Relaxed surfaces of PdSbSe (P213)

Miller indices refer to the conventional cell with roughly a = 6.3 Å. A slab's termination, or an adsorbate's site, needn't be the most stable one. Unless it was free, the lattice is the bulk crystal's, which may come from another functional.

A (100) slab (8 Pd, 8 Sb and 8 Se atoms), relaxed in r2SCAN:
24
Lattice="6.389 0 0 0 6.389 0 0 0 25.4183" pbc="T T F"
Sb 5.774 2.439 7.15
Se 2.481 3.987 7.193
Pd 4.847 4.761 8.021
Pd 1.712 1.686 8.071
Se 4.135 0.879 8.524
Sb 0.91 5.562 8.553
Se 0.706 2.402 10.408
Sb 3.916 4.018 10.375
Pd 4.693 1.601 11.136
Pd 1.469 4.794 11.118
Sb 2.255 0.845 11.855
Se 5.437 5.561 11.898
Se 2.242 4.023 13.52
Sb 5.45 2.35 13.564
Pd 1.498 1.594 14.283
Pd 4.663 4.79 14.3
Se 3.9 0.793 15.01
Sb 0.722 5.565 15.043
Se 0.941 2.315 16.895
Sb 4.105 4.022 16.865
Pd 4.907 1.508 17.347
Pd 1.652 4.823 17.398
Se 5.676 5.597 18.225
Sb 2.579 0.756 18.269

A (100) slab with H added as an adsorbate (1 H, 8 Pd, 8 Sb and 8 Se atoms), relaxed in r2SCAN with the first 12 atoms held:
25
Lattice="6.389 0 0 0 6.389 0 0 0 25.4183" pbc="T T F"
Sb 5.774 2.439 5.9
Se 2.481 3.987 5.943
Pd 1.712 1.686 6.821
Pd 4.847 4.761 6.771
Se 4.135 0.879 7.274
Sb 0.91 5.562 7.303
Sb 3.916 4.018 9.125
Se 0.706 2.402 9.158
Pd 4.693 1.601 9.886
Pd 1.469 4.794 9.868
Sb 2.255 0.845 10.605
Se 5.437 5.561 10.648
Sb 5.5 2.375 12.289
Se 2.268 4.038 12.273
Pd 1.535 1.615 13.059
Pd 4.698 4.793 13.059
Se 3.989 0.82 13.784
Sb 0.75 5.585 13.782
Se 0.887 2.322 15.603
Sb 4.04 4.048 15.581
Pd 4.757 1.534 16.15
Pd 1.583 4.811 16.161
Se 5.611 5.554 16.996
Sb 2.408 0.762 17.091
H 4.93 2.078 17.597

A (100) slab with H added as an adsorbate (1 H, 8 Pd, 8 Sb and 8 Se atoms), relaxed in r2SCAN with the first 12 atoms held:
25
Lattice="6.389 0 0 0 6.389 0 0 0 25.4183" pbc="T T F"
Sb 5.774 2.439 5.9
Se 2.481 3.987 5.943
Pd 1.712 1.686 6.821
Pd 4.847 4.761 6.771
Se 4.135 0.879 7.274
Sb 0.91 5.562 7.303
Sb 3.916 4.018 9.125
Se 0.706 2.402 9.158
Pd 4.693 1.601 9.886
Pd 1.469 4.794 9.868
Sb 2.255 0.845 10.605
Se 5.437 5.561 10.648
Sb 5.441 2.365 12.305
Se 2.23 4.038 12.298
Pd 1.486 1.602 13.031
Pd 4.657 4.801 13.068
Se 3.887 0.82 13.708
Sb 0.699 5.585 13.797
Se 0.91 2.432 15.706
Sb 4.132 4.07 15.665
Pd 1.644 4.85 16.218
Pd 4.986 1.632 16.269
Sb 2.607 0.804 16.906
Se 5.71 5.664 17.049
H 2.068 1.181 18.492

A (100) slab with CO added as an adsorbate (1 C, 1 O, 8 Pd, 8 Sb and 8 Se atoms), relaxed in r2SCAN with the first 12 atoms held:
26
Lattice="6.389 0 0 0 6.389 0 0 0 25.4183" pbc="T T F"
Sb 5.774 2.439 5.9
Se 2.481 3.987 5.943
Pd 1.712 1.686 6.821
Pd 4.847 4.761 6.771
Se 4.135 0.879 7.274
Sb 0.91 5.562 7.303
Sb 3.916 4.018 9.125
Se 0.706 2.402 9.158
Pd 4.693 1.601 9.886
Pd 1.469 4.794 9.868
Sb 2.255 0.845 10.605
Se 5.437 5.561 10.648
Sb 5.486 2.376 12.301
Se 2.256 4.04 12.274
Pd 4.689 4.819 13.048
Pd 1.524 1.609 13.05
Sb 0.74 5.579 13.77
Se 3.97 0.839 13.896
Sb 3.994 4.029 15.504
Se 0.876 2.24 15.584
Pd 1.535 4.705 16.141
Pd 4.74 1.484 16.251
Sb 2.29 0.618 17.079
Se 5.574 5.338 17.062
C 5.014 2.022 18.087
O 5.18 2.25 19.186

A (100) slab with CO added as an adsorbate (1 C, 1 O, 8 Pd, 8 Sb and 8 Se atoms), relaxed in r2SCAN with the first 12 atoms held:
26
Lattice="6.389 0 0 0 6.389 0 0 0 25.4183" pbc="T T F"
Sb 5.774 2.439 5.9
Se 2.481 3.987 5.943
Pd 1.712 1.686 6.821
Pd 4.847 4.761 6.771
Se 4.135 0.879 7.274
Sb 0.91 5.562 7.303
Sb 3.916 4.018 9.125
Se 0.706 2.402 9.158
Pd 4.693 1.601 9.886
Pd 1.469 4.794 9.868
Sb 2.255 0.845 10.605
Se 5.437 5.561 10.648
Sb 5.452 2.35 12.311
Se 2.244 4.023 12.268
Pd 1.501 1.593 13.032
Pd 4.663 4.79 13.046
Se 3.905 0.796 13.76
Sb 0.723 5.564 13.791
Se 0.944 2.311 15.637
Sb 4.105 4.024 15.607
Pd 4.909 1.513 16.102
Pd 1.656 4.82 16.142
Sb 2.58 0.751 17.014
Se 5.678 5.598 16.972
C 5.429 2.674 19.244
O 0.126 2.598 19.54

A (100) slab with H added as an adsorbate (1 H, 8 Pd, 8 Sb and 8 Se atoms), relaxed in RPBE with the first 16 atoms held:
25
Lattice="6.484 0 0 0 6.484 0 0 0 25.59" pbc="T T F"
Se 0.713 2.435 5.948
Sb 3.847 3.993 5.918
Pd 4.8 1.641 6.781
Pd 1.484 4.764 6.839
Sb 2.308 0.838 7.341
Se 5.518 5.585 7.296
Sb 5.765 2.411 9.175
Se 2.536 4.047 9.198
Pd 1.766 1.625 9.936
Pd 4.976 4.868 9.935
Se 4.224 0.843 10.723
Sb 0.969 5.626 10.688
Se 0.982 2.399 12.367
Sb 4.211 4.1 12.402
Pd 5.008 1.617 13.154
Pd 1.734 4.858 13.155
Sb 2.532 0.828 13.896
Se 5.737 5.676 13.909
Sb 5.677 2.392 15.713
Se 2.385 4.15 15.749
Pd 1.69 1.621 16.316
Pd 4.948 4.949 16.303
Se 4.08 0.87 17.157
Sb 0.844 5.733 17.257
H 4.789 4.408 17.772

A (100) slab with H added as an adsorbate (1 H, 8 Pd, 8 Sb and 8 Se atoms), relaxed in RPBE with the first 16 atoms held:
25
Lattice="6.484 0 0 0 6.484 0 0 0 25.59" pbc="T T F"
Se 0.713 2.435 5.948
Sb 3.847 3.993 5.918
Pd 4.8 1.641 6.781
Pd 1.484 4.764 6.839
Sb 2.308 0.838 7.341
Se 5.518 5.585 7.296
Sb 5.765 2.411 9.175
Se 2.536 4.047 9.198
Pd 1.766 1.625 9.936
Pd 4.976 4.868 9.935
Se 4.224 0.843 10.723
Sb 0.969 5.626 10.688
Se 0.982 2.399 12.367
Sb 4.211 4.1 12.402
Pd 5.008 1.617 13.154
Pd 1.734 4.858 13.155
Se 5.785 5.664 13.834
Sb 2.534 0.836 13.911
Sb 5.532 2.365 15.791
Se 2.317 4.038 15.845
Pd 1.583 1.586 16.379
Pd 4.662 4.844 16.422
Sb 0.592 5.692 17.066
Se 3.941 0.755 17.214
H 1.112 5.298 18.678
